Relaxed structures from a DFT study of Te on W's site in W (Im-3m)

They can include metastable forms and reference structures, such as a clean host or a free molecule. Learned potentials proposed many of the starting structures, and made any amorphous part.

A periodic cell (TeW215), relaxed in r2SCAN:
216
Lattice="-9.507 9.507 9.507 9.507 -9.507 9.507 9.507 9.507 -9.507" pbc="T T T"
W 7.893 7.893 -7.893
W 6.338 6.338 -6.338
W 9.507 6.333 -6.333
W 6.333 9.507 -6.333
W 4.753 4.753 -4.753
W 7.923 4.754 -4.754
W 11.09 4.754 -4.754
W 4.754 7.923 -4.754
W 4.754 11.09 -4.754
W 7.92 7.92 -4.743
W 3.169 3.169 -3.169
W 6.336 3.169 -3.169
W 9.507 3.168 -3.168
W 12.678 3.169 -3.169
W 3.169 6.336 -3.169
W 6.338 6.338 -3.171
W 9.507 6.336 -3.167
W 3.168 9.507 -3.168
W 6.336 9.507 -3.167
W 3.169 12.678 -3.169
W 1.614 1.614 -1.614
W 4.764 1.587 -1.587
W 7.923 1.584 -1.584
W 11.091 1.584 -1.584
W 14.25 1.587 -1.587
W 1.587 4.764 -1.587
W 4.753 4.753 -1.584
W 7.922 4.753 -1.585
W 11.092 4.753 -1.585
W 1.584 7.923 -1.584
W 4.753 7.922 -1.585
W 7.923 7.923 -1.584
W 1.584 11.091 -1.584
W 4.753 11.092 -1.585
W 1.587 14.25 -1.587
Te 0 0 0
W 3.194 0 0
W 6.334 0 0
W 9.507 0 0
W 12.68 0 0
W 15.82 0 0
W 0 3.194 0
W 3.174 3.174 0
W 6.34 3.17 0
W 9.507 3.169 0
W 12.674 3.17 0
W 0 6.334 0
W 3.17 6.34 0
W 6.339 6.339 0
W 9.507 6.338 0
W 0 9.507 0
W 3.169 9.507 0
W 6.338 9.507 0
W 0 12.68 0
W 3.17 12.674 0
W 0 15.82 0
W 1.614 -1.614 1.614
W 4.764 -1.587 1.587
W 7.923 -1.584 1.584
W 11.091 -1.584 1.584
W 14.25 -1.587 1.587
W -1.614 1.614 1.614
W 1.614 1.614 1.614
W 4.764 1.587 1.587
W 7.923 1.584 1.584
W 11.091 1.584 1.584
W 14.25 1.587 1.587
W -1.587 4.764 1.587
W 1.587 4.764 1.587
W 4.753 4.753 1.584
W 7.922 4.753 1.585
W 11.092 4.753 1.585
W -1.584 7.923 1.584
W 1.584 7.923 1.584
W 4.753 7.922 1.585
W 7.923 7.923 1.584
W -1.584 11.091 1.584
W 1.584 11.091 1.584
W 4.753 11.092 1.585
W -1.587 14.25 1.587
W 1.587 14.25 1.587
W 3.169 -3.169 3.169
W 6.336 -3.169 3.169
W 9.507 -3.168 3.168
W 12.678 -3.169 3.169
W 0 0 3.194
W 3.174 0 3.174
W 6.34 0 3.17
W 9.507 0 3.169
W 12.674 0 3.17
W -3.169 3.169 3.169
W 0 3.174 3.174
W 3.169 3.169 3.169
W 6.336 3.169 3.169
W 9.507 3.168 3.168
W 12.678 3.169 3.169
W -3.169 6.336 3.169
W 0 6.34 3.17
W 3.169 6.336 3.169
W 6.338 6.338 3.171
W 9.507 6.336 3.167
W -3.168 9.507 3.168
W 0 9.507 3.169
W 3.168 9.507 3.168
W 6.336 9.507 3.167
W -3.169 12.678 3.169
W 0 12.674 3.17
W 3.169 12.678 3.169
W 7.92 7.92 4.743
W 4.753 -4.753 4.753
W 7.923 -4.754 4.754
W 11.09 -4.754 4.754
W 1.587 -1.587 4.764
W 4.753 -1.584 4.753
W 7.922 -1.585 4.753
W 11.092 -1.585 4.753
W -1.587 1.587 4.764
W 1.587 1.587 4.764
W 4.753 1.584 4.753
W 7.922 1.585 4.753
W 11.092 1.585 4.753
W -4.753 4.753 4.753
W -1.584 4.753 4.753
W 1.584 4.753 4.753
W 4.753 4.753 4.753
W 7.923 4.754 4.754
W 11.09 4.754 4.754
W -4.754 7.923 4.754
W -1.585 7.922 4.753
W 1.585 7.922 4.753
W 4.754 7.923 4.754
W -4.754 11.09 4.754
W -1.585 11.092 4.753
W 1.585 11.092 4.753
W 4.754 11.09 4.754
W 6.338 -6.338 6.338
W 9.507 -6.333 6.333
W 3.169 -3.169 6.336
W 6.338 -3.171 6.338
W 9.507 -3.167 6.336
W 0 0 6.334
W 3.17 0 6.34
W 6.339 0 6.339
W 9.507 0 6.338
W -3.169 3.169 6.336
W 0 3.17 6.34
W 3.169 3.169 6.336
W 6.338 3.171 6.338
W 9.507 3.167 6.336
W -6.338 6.338 6.338
W -3.171 6.338 6.338
W 0 6.339 6.339
W 3.171 6.338 6.338
W 6.338 6.338 6.338
W 9.507 6.333 6.333
W -6.333 9.507 6.333
W -3.167 9.507 6.336
W 0 9.507 6.338
W 3.167 9.507 6.336
W 6.333 9.507 6.333
W 7.893 -7.893 7.893
W 4.754 -4.754 7.923
W 7.92 -4.743 7.92
W 1.584 -1.584 7.923
W 4.753 -1.585 7.922
W 7.923 -1.584 7.923
W -1.584 1.584 7.923
W 1.584 1.584 7.923
W 4.753 1.585 7.922
W 7.923 1.584 7.923
W 7.92 4.743 7.92
W -4.754 4.754 7.923
W -1.585 4.753 7.922
W 1.585 4.753 7.922
W 4.754 4.754 7.923
W -7.893 7.893 7.893
W -4.743 7.92 7.92
W -1.584 7.923 7.923
W 1.584 7.923 7.923
W 4.743 7.92 7.92
W 7.893 7.893 7.893
W 6.333 -6.333 9.507
W 3.168 -3.168 9.507
W 6.336 -3.167 9.507
W 0 0 9.507
W 3.169 0 9.507
W 6.338 0 9.507
W -3.168 3.168 9.507
W 0 3.169 9.507
W 3.168 3.168 9.507
W 6.336 3.167 9.507
W -6.333 6.333 9.507
W -3.167 6.336 9.507
W 0 6.338 9.507
W 3.167 6.336 9.507
W 6.333 6.333 9.507
W 4.754 -4.754 11.09
W 1.584 -1.584 11.091
W 4.753 -1.585 11.092
W -1.584 1.584 11.091
W 1.584 1.584 11.091
W 4.753 1.585 11.092
W -4.754 4.754 11.09
W -1.585 4.753 11.092
W 1.585 4.753 11.092
W 4.754 4.754 11.09
W 3.169 -3.169 12.678
W 0 0 12.68
W 3.17 0 12.674
W -3.169 3.169 12.678
W 0 3.17 12.674
W 3.169 3.169 12.678
W 1.587 -1.587 14.25
W -1.587 1.587 14.25
W 1.587 1.587 14.25
W 0 0 15.82
